Relaxed structures: I41/amd Sn(110) on Cm B4C(010)

6 cells of Sn(110) on 2 of B4C(010), with [1-1-1] along [100]; the film is strained by +1.8% and −3.7% in the plane and +1.1% along its normal. The learned potential PET-MAD placed the film on the substrate, for up to three pairs of terminations. DFT then relaxed up to 6 Å on each side of the interface, with the rest of the substrate held and the rest of the film rigid, and the same atoms of each slab alone.

The strained slab of I41/amd Sn(110) alone (Sn36), relaxed in r2SCAN+rVV10:
36
Lattice="-4.2107 7.6664 0 -5.8719 -7.6664 0 0 0 24" pbc="T T F"
Sn -4.778 -0.754 6.85
Sn -2.817 1.802 6.847
Sn -6.884 3.079 6.849
Sn -4.923 5.635 6.846
Sn -6.737 -3.306 6.85
Sn -8.843 0.527 6.851
Sn -6.237 -5.629 8.814
Sn -4.281 -3.075 8.814
Sn -8.343 -1.796 8.815
Sn -2.321 -0.521 8.811
Sn -6.386 0.757 8.813
Sn -4.427 3.312 8.81
Sn -6.058 -1.995 10.964
Sn -4.1 0.561 10.961
Sn -8.162 1.839 10.963
Sn -2.145 3.116 10.962
Sn -6.205 4.394 10.961
Sn -4.25 6.949 10.963
Sn -5.417 -4.208 13.003
Sn -3.46 -1.653 13.003
Sn -7.523 -0.375 13.003
Sn -1.503 0.903 13.003
Sn -5.565 2.18 13.003
Sn -3.608 4.736 13.003
Sn -7.453 -3.579 15.172
Sn -5.496 -1.023 15.172
Sn -9.558 0.254 15.172
Sn -3.538 1.532 15.172
Sn -7.601 2.81 15.172
Sn -5.644 5.365 15.172
Sn -6.387 -5.488 17.174
Sn -4.43 -2.933 17.174
Sn -8.492 -1.655 17.174
Sn -2.472 -0.377 17.174
Sn -6.535 0.9 17.174
Sn -4.578 3.456 17.174

The interface (B144C36Sn36), relaxed in r2SCAN+rVV10:
216
Lattice="-4.2107 7.6664 0 -5.8719 -7.6664 0 0 0 43.2" pbc="T T F"
B -8.148 0.156 7.183
B -3.107 0.155 7.183
B -8.437 1.666 7.431
B -3.396 1.666 7.431
B -9.61 0.518 7.811
B -4.569 0.518 7.811
B -7.966 -1.323 7.925
B -2.925 -1.323 7.925
B -7.037 1.213 8.276
B -1.996 1.214 8.276
C -7.85 2.494 8.576
C -2.809 2.494 8.576
B -2.971 -3.769 8.732
C -3.822 -2.376 8.729
B -6.437 -1.01 8.721
B -1.396 -1.01 8.721
C -5.767 0.466 8.668
C -0.726 0.466 8.668
B -2.14 3.897 8.732
C -2.992 5.29 8.729
B -5.477 -2.452 8.841
B -4.647 5.214 8.841
B -6.482 -3.641 9.605
B -5.651 4.025 9.605
B -7.948 -1.131 9.677
B -2.907 -1.131 9.677
B -5.859 -6.654 10.026
B -5.028 1.012 10.026
B -8.519 1.953 10.015
B -3.478 1.953 10.015
B -7.951 -2.816 10.184
B -2.909 -2.816 10.184
B -6.482 -1.926 10.193
B -5.651 5.741 10.193
B -5.857 -4.936 10.547
B -5.026 2.73 10.547
B -8.549 0.205 10.563
B -3.508 0.205 10.563
B -5.878 -7.653 11.472
B -4.303 -4.74 11.469
C -3.639 -3.299 11.511
B -4.714 -2.356 11.512
C -5.764 -1.384 11.501
B -5.047 0.014 11.472
B -7.539 1.423 11.452
B -2.498 1.423 11.452
C -5.902 1.493 11.452
C -0.86 1.493 11.452
B -3.472 2.927 11.469
C -2.809 4.367 11.511
B -3.884 5.31 11.512
C -4.933 6.282 11.501
B -5.842 -4.933 12.371
B -8.553 0.189 12.379
B -3.511 0.189 12.379
B -5.011 2.734 12.371
B -7.939 -2.817 12.83
B -2.897 -2.817 12.83
B -6.441 -1.911 12.844
B -5.611 5.756 12.844
B -5.833 -6.65 12.907
B -5.003 1.016 12.907
B -8.547 1.923 12.893
B -3.506 1.923 12.893
B -6.447 -3.645 13.358
B -7.947 -1.1 13.366
B -2.906 -1.1 13.366
B -5.617 4.022 13.358
B -2.936 -3.835 14.266
B -5.445 -2.415 14.266
C -3.792 -2.328 14.266
B -6.409 -0.895 14.266
B -1.368 -0.895 14.266
C -5.735 0.557 14.266
C -0.693 0.557 14.266
B -6.824 1.486 14.266
B -1.782 1.486 14.266
C -7.887 2.435 14.266
C -2.846 2.435 14.266
B -2.106 3.832 14.266
B -4.614 5.252 14.266
C -2.962 5.339 14.266
B -6.447 -3.645 15.175
B -7.947 -1.1 15.167
B -2.906 -1.1 15.167
B -5.617 4.022 15.175
B -5.833 -6.65 15.626
B -5.003 1.016 15.626
B -8.547 1.923 15.64
B -3.506 1.923 15.64
B -7.939 -2.817 15.703
B -2.897 -2.817 15.703
B -6.441 -1.911 15.689
B -5.611 5.756 15.689
B -5.842 -4.933 16.162
B -8.553 0.189 16.154
B -3.511 0.189 16.154
B -5.011 2.734 16.162
B -4.304 -4.728 17.062
C -3.629 -3.277 17.062
B -4.718 -2.347 17.062
C -5.782 -1.398 17.062
B -5.042 -0.002 17.062
B 0 -0.002 17.062
B -7.55 1.418 17.062
B -2.509 1.418 17.062
C -5.897 1.506 17.062
C -0.856 1.506 17.062
B -3.473 2.938 17.062
C -2.799 4.39 17.062
B -3.888 5.319 17.062
C -4.951 6.268 17.062
B -5.842 -4.933 17.962
B -8.553 0.189 17.971
B -3.511 0.189 17.971
B -5.011 2.734 17.962
B -7.939 -2.817 18.422
B -2.897 -2.817 18.422
B -6.441 -1.911 18.435
B -5.611 5.756 18.435
B -5.833 -6.65 18.499
B -5.003 1.016 18.499
B -8.547 1.923 18.485
B -3.506 1.923 18.485
B -6.447 -3.645 18.949
B -5.617 4.022 18.949
B -7.947 -1.1 18.958
B -2.906 -1.1 18.958
C -5.734 0.528 19.816
C -0.687 0.527 19.823
B -6.811 1.476 19.845
C -7.848 2.447 19.804
C -2.811 2.441 19.807
B -7.974 -3.822 19.866
B -2.936 -3.817 19.875
B -5.446 -2.41 19.881
C -3.801 -2.335 19.884
B -6.415 -0.91 19.871
B -1.373 -0.909 19.869
B -1.766 1.474 19.86
B -4.615 5.25 19.879
C -2.965 5.331 19.881
B -6.439 -3.627 20.772
B -7.954 -1.132 20.798
B -2.924 -1.133 20.794
B -5.619 4.032 20.788
B -5.779 -6.659 21.111
B -4.959 1 21.107
B -8.501 1.905 21.143
B -3.472 1.884 21.138
B -6.436 -1.902 21.33
B -5.62 5.757 21.313
B -7.984 -2.839 21.352
B -2.967 -2.833 21.375
B -5.792 -4.968 21.608
B -4.983 2.684 21.646
B -8.54 0.188 21.729
B -3.52 0.173 21.73
C -6.707 -6.129 22.396
B -7.439 1.436 22.403
B -2.383 1.435 22.383
C -5.888 1.5 22.409
B -5.92 -7.564 22.594
B -4.288 -4.836 22.636
B -5.099 0.069 22.583
B -3.437 2.82 22.611
C -2.913 4.33 22.689
C -4.943 6.38 22.721
C -3.74 -3.327 22.761
C -5.777 -1.325 22.768
B -4.19 5.091 23.039
B -5.027 -2.598 23.21
B -5.849 -5.123 23.346
B -4.998 2.484 23.39
B -5.757 5.581 23.703
B -6.556 -2.098 23.856
B -7.969 -2.987 24.021
B -2.86 -3.015 24.095
B -5.386 3.99 24.097
B -6.263 -3.692 24.154
Sn -8.478 0.671 24.32
Sn -3.358 0.999 24.371
Sn -6.613 2.736 25.647
Sn -3.622 -1.615 25.837
Sn -3.815 4.935 25.792
Sn -7.328 -4.722 25.903
Sn -1.26 -1.051 27.55
Sn -5.497 -0.202 27.689
Sn -4.08 2.468 27.723
Sn -5.577 -6.196 27.919
Sn -3.698 -3.675 28.124
Sn -7.585 -2.298 28.068
Sn -1.997 1.616 29.849
Sn -3.79 -0.937 29.95
Sn -7.891 0.324 29.913
Sn -4.1 5.425 29.913
Sn -5.967 2.856 29.973
Sn -5.936 -3.604 30.052
Sn -4.514 -5.252 31.976
Sn -2.556 -2.697 31.976
Sn -6.619 -1.419 31.976
Sn -0.599 -0.141 31.976
Sn -4.662 1.136 31.976
Sn -2.704 3.692 31.976
Sn -6.549 -4.623 34.144
Sn -4.592 -2.068 34.144
Sn -8.655 -0.79 34.144
Sn -2.635 0.488 34.144
Sn -6.697 1.766 34.144
Sn -4.74 4.321 34.144
Sn -5.484 -6.532 36.147
Sn -3.526 -3.977 36.147
Sn -7.589 -2.699 36.147
Sn -1.569 -1.422 36.147
Sn -5.632 -0.144 36.147
Sn -3.674 2.412 36.147
